Relaxed structures: As10Te3

One point defect at a time was put into As10Te3: As vacancy (site 1 of 5); As-on-Te antisite (3-fold site); As interstitial. The perfect cell has 52 atoms. Its lattice was held, and the atoms relaxed.

As10Te3 (R-3m), relaxed in rVV10:
{"group": "R-3m", "cell": {"a": 3.965, "c": 73.474}, "sites": [["As", "6c", 0, 0, 0.0856], ["As", "6c", 0, 0, 0.1511], ["As", "6c", 0, 0, 0.2305], ["As", "6c", 0, 0, 0.3065], ["As", "6c", 0, 0, 0.4673], ["Te", "3a", 0, 0, 0], ["Te", "6c", 0, 0, 0.383]]}

A neutral As vacancy (site 1 of 5) in As10Te3 (R-3m), 52-atom cell, relaxed in r2SCAN+D3(BJ):
{"group": "R3m", "cell": {"a": 7.714, "c": 72.085}, "sites": [["As", "3a", 0, 0, 0.0314], ["As", "3a", 0, 0, 0.1892], ["As", "3a", 0, 0, 0.2718], ["As", "3a", 0, 0, 0.3463], ["As", "3a", 0, 0, 0.4119], ["As", "3a", 0, 0, 0.6513], ["As", "3a", 0, 0, 0.7283], ["As", "3a", 0, 0, 0.8008], ["As", "3a", 0, 0, 0.9617], ["As", "9b", 0.0003, 0.5002, 0.4125], ["As", "9b", 0.001, 0.5005, 0.7282], ["As", "9b", 0.0012, 0.5006, 0.3476], ["As", "9b", 0.002, 0.501, 0.0312], ["As", "9b", 0.0037, 0.5018, 0.8086], ["As", "9b", 0.0046, 0.5023, 0.6507], ["As", "9b", 0.006, 0.503, 0.1969], ["As", "9b", 0.0065, 0.5033, 0.968], ["As", "9b", 0.0091, 0.5046, 0.5887], ["As", "9b", 0.1697, 0.3394, 0.6053], ["Te", "3a", 0, 0, 0.1193], ["Te", "3a", 0, 0, 0.5031], ["Te", "3a", 0, 0, 0.8866], ["Te", "9b", 0.0054, 0.5027, 0.4997], ["Te", "9b", 0.0064, 0.5032, 0.8841], ["Te", "9b", 0.0109, 0.5055, 0.116]]}

A neutral As vacancy (site 1 of 5) in As10Te3 (R-3m), 52-atom cell, relaxed in rVV10:
{"group": "R3m", "cell": {"a": 7.931, "c": 73.474}, "sites": [["As", "3a", 0, 0, 0.0318], ["As", "3a", 0, 0, 0.1894], ["As", "3a", 0, 0, 0.2701], ["As", "3a", 0, 0, 0.3471], ["As", "3a", 0, 0, 0.4134], ["As", "3a", 0, 0, 0.6507], ["As", "3a", 0, 0, 0.73], ["As", "3a", 0, 0, 0.8011], ["As", "3a", 0, 0, 0.9613], ["As", "9b", 0.0004, 0.5002, 0.4141], ["As", "9b", 0.0006, 0.5003, 0.3481], ["As", "9b", 0.0012, 0.5006, 0.7299], ["As", "9b", 0.0016, 0.5008, 0.0317], ["As", "9b", 0.0041, 0.502, 0.8084], ["As", "9b", 0.0052, 0.5026, 0.9673], ["As", "9b", 0.0055, 0.5028, 0.6499], ["As", "9b", 0.007, 0.5035, 0.197], ["As", "9b", 0.0094, 0.5047, 0.5873], ["As", "9b", 0.1675, 0.335, 0.6036], ["Te", "3a", 0, 0, 0.1189], ["Te", "3a", 0, 0, 0.5024], ["Te", "3a", 0, 0, 0.8859], ["Te", "9b", 0.0048, 0.5024, 0.4998], ["Te", "9b", 0.0061, 0.503, 0.8842], ["Te", "9b", 0.0103, 0.5052, 0.1162]]}

A neutral As-on-Te antisite (3-fold site) in As10Te3 (R-3m), 52-atom cell, relaxed in r2SCAN+D3(BJ):
{"group": "R3m", "cell": {"a": 7.714, "c": 72.085}, "sites": [["As", "3a", 0, 0, 0.0318], ["As", "3a", 0, 0, 0.1873], ["As", "3a", 0, 0, 0.27], ["As", "3a", 0, 0, 0.348], ["As", "3a", 0, 0, 0.4123], ["As", "3a", 0, 0, 0.5859], ["As", "3a", 0, 0, 0.6512], ["As", "3a", 0, 0, 0.7289], ["As", "3a", 0, 0, 0.8009], ["As", "3a", 0, 0, 0.8843], ["As", "3a", 0, 0, 0.9673], ["As", "9b", 0.0001, 0.5, 0.3479], ["As", "9b", 0.0021, 0.501, 0.7288], ["As", "9b", 0.0021, 0.5011, 0.2705], ["As", "9b", 0.003, 0.5015, 0.5865], ["As", "9b", 0.1667, 0.3334, 0.9845], ["As", "9b", 0.1669, 0.3337, 0.3006], ["As", "9b", 0.1671, 0.3341, 0.3652], ["As", "9b", 0.1671, 0.3343, 0.1416], ["As", "9b", 0.1672, 0.3343, 0.7464], ["As", "9b", 0.1725, 0.3449, 0.5323], ["Te", "3a", 0, 0, 0.117], ["Te", "3a", 0, 0, 0.4992], ["Te", "9b", 0.0076, 0.5038, 0.4999], ["Te", "9b", 0.0124, 0.5062, 0.1163], ["Te", "9b", 0.0151, 0.5076, 0.8848]]}

A neutral As-on-Te antisite (3-fold site) in As10Te3 (R-3m), 52-atom cell, relaxed in rVV10:
{"group": "R3m", "cell": {"a": 7.931, "c": 73.474}, "sites": [["As", "3a", 0, 0, 0.0324], ["As", "3a", 0, 0, 0.1872], ["As", "3a", 0, 0, 0.269], ["As", "3a", 0, 0, 0.3487], ["As", "3a", 0, 0, 0.4136], ["As", "3a", 0, 0, 0.5847], ["As", "3a", 0, 0, 0.6509], ["As", "3a", 0, 0, 0.7306], ["As", "3a", 0, 0, 0.8005], ["As", "3a", 0, 0, 0.8841], ["As", "3a", 0, 0, 0.967], ["As", "9b", 0.0002, 0.5001, 0.3486], ["As", "9b", 0.0021, 0.501, 0.2693], ["As", "9b", 0.0025, 0.5012, 0.7302], ["As", "9b", 0.0031, 0.5015, 0.5855], ["As", "9b", 0.1667, 0.3334, 0.9842], ["As", "9b", 0.1668, 0.3336, 0.3004], ["As", "9b", 0.1671, 0.3343, 0.3658], ["As", "9b", 0.1673, 0.3345, 0.1413], ["As", "9b", 0.1674, 0.3349, 0.7479], ["As", "9b", 0.1726, 0.3453, 0.532], ["Te", "3a", 0, 0, 0.1169], ["Te", "3a", 0, 0, 0.4991], ["Te", "9b", 0.0072, 0.5036, 0.4996], ["Te", "9b", 0.0119, 0.506, 0.116], ["Te", "9b", 0.0146, 0.5073, 0.8843]]}

A neutral As interstitial in As10Te3 (R-3m), 52-atom cell, relaxed in r2SCAN+D3(BJ):
{"group": "R3m", "cell": {"a": 7.714, "c": 72.085}, "sites": [["As", "3a", 0, 0, 0.0284], ["As", "3a", 0, 0, 0.1997], ["As", "3a", 0, 0, 0.2709], ["As", "3a", 0, 0, 0.3447], ["As", "3a", 0, 0, 0.4086], ["As", "3a", 0, 0, 0.5875], ["As", "3a", 0, 0, 0.6497], ["As", "3a", 0, 0, 0.7215], ["As", "3a", 0, 0, 0.7645], ["As", "3a", 0, 0, 0.8134], ["As", "3a", 0, 0, 0.9661], ["As", "9b", 0.0002, 0.5001, 0.6499], ["As", "9b", 0.0004, 0.5002, 0.5869], ["As", "9b", 0.003, 0.5015, 0.0286], ["As", "9b", 0.0031, 0.5015, 0.8113], ["As", "9b", 0.0106, 0.5053, 0.4071], ["As", "9b", 0.1667, 0.3334, 0.2993], ["As", "9b", 0.167, 0.334, 0.6044], ["As", "9b", 0.1675, 0.3351, 0.5302], ["As", "9b", 0.1678, 0.3357, 0.6781], ["As", "9b", 0.1722, 0.3445, 0.0573], ["Te", "3a", 0, 0, 0.1215], ["Te", "3a", 0, 0, 0.5046], ["Te", "3a", 0, 0, 0.887], ["Te", "9b", 0.0033, 0.5016, 0.1214], ["Te", "9b", 0.1675, 0.3351, 0.8375], ["Te", "9b", 0.1687, 0.3373, 0.2206]]}

A neutral As interstitial in As10Te3 (R-3m), 52-atom cell, relaxed in rVV10:
{"group": "R3m", "cell": {"a": 7.931, "c": 73.474}, "sites": [["As", "3a", 0, 0, 0.0295], ["As", "3a", 0, 0, 0.1998], ["As", "3a", 0, 0, 0.27], ["As", "3a", 0, 0, 0.3454], ["As", "3a", 0, 0, 0.411], ["As", "3a", 0, 0, 0.5867], ["As", "3a", 0, 0, 0.6497], ["As", "3a", 0, 0, 0.7229], ["As", "3a", 0, 0, 0.7646], ["As", "3a", 0, 0, 0.8137], ["As", "3a", 0, 0, 0.9661], ["As", "9b", 0.0003, 0.5001, 0.5862], ["As", "9b", 0.0005, 0.5002, 0.6498], ["As", "9b", 0.0033, 0.5017, 0.0293], ["As", "9b", 0.0049, 0.5025, 0.8102], ["As", "9b", 0.0088, 0.5044, 0.4085], ["As", "9b", 0.1668, 0.3336, 0.2994], ["As", "9b", 0.1672, 0.3344, 0.6034], ["As", "9b", 0.1672, 0.3344, 0.5296], ["As", "9b", 0.1683, 0.3366, 0.679], ["As", "9b", 0.1738, 0.3476, 0.0592], ["Te", "3a", 0, 0, 0.1199], ["Te", "3a", 0, 0, 0.5033], ["Te", "3a", 0, 0, 0.8859], ["Te", "9b", 0.0063, 0.5032, 0.1211], ["Te", "9b", 0.168, 0.336, 0.8369], ["Te", "9b", 0.1694, 0.3388, 0.2199]]}
